Relaxed surfaces of NiPtSi (P4/nmm)

Miller indices refer to the conventional cell with roughly a = 3.6 Å, c = 6.0 Å. A slab's termination, or an adsorbate's site, needn't be the most stable one. Unless it was free, the lattice is the bulk crystal's, which may come from another functional.

A (001) slab (4 Ni, 4 Pt and 4 Si atoms), relaxed in RPBE:
12
Lattice="3.6049 0 0 0 3.6049 0 0 0 24.7695" pbc="T T F"
Pt 0.901 0.901 7.297
Si 2.704 2.704 7.693
Ni 2.704 0.901 9.333
Ni 0.901 2.704 9.333
Si 0.901 0.901 10.823
Pt 2.704 2.704 11.554
Pt 0.901 0.901 13.215
Si 2.704 2.704 13.947
Ni 2.704 0.901 15.437
Ni 0.901 2.704 15.437
Si 0.901 0.901 17.076
Pt 2.704 2.704 17.472

A (001) slab with H added as an adsorbate (1 H, 8 Ni, 8 Pt and 8 Si atoms), relaxed in RPBE with the first 16 atoms held:
25
Lattice="3.6049 3.6049 0 -3.6049 3.6049 0 0 0 24.7695" pbc="T T F"
Pt 0.901 0.901 6.047
Pt 0.901 4.506 6.047
Si -0.901 2.704 6.443
Si 2.704 2.704 6.443
Ni -0.901 0.901 8.083
Ni -2.704 2.704 8.083
Ni 0.901 2.704 8.083
Ni -0.901 4.506 8.083
Si 0.901 0.901 9.573
Si 0.901 4.506 9.573
Pt -0.901 2.704 10.304
Pt 2.704 2.704 10.304
Pt 0.901 0.901 11.965
Pt 0.901 4.506 11.965
Si -0.901 2.704 12.697
Si 2.704 2.704 12.697
Ni -0.901 0.916 14.183
Ni -2.689 2.704 14.183
Ni 0.887 2.704 14.183
Ni -0.901 4.492 14.182
Si 0.9 0.901 15.825
Si 0.902 4.506 15.825
Pt -0.901 6.307 16.156
Pt -0.901 2.706 16.382
H -0.901 2.701 17.984
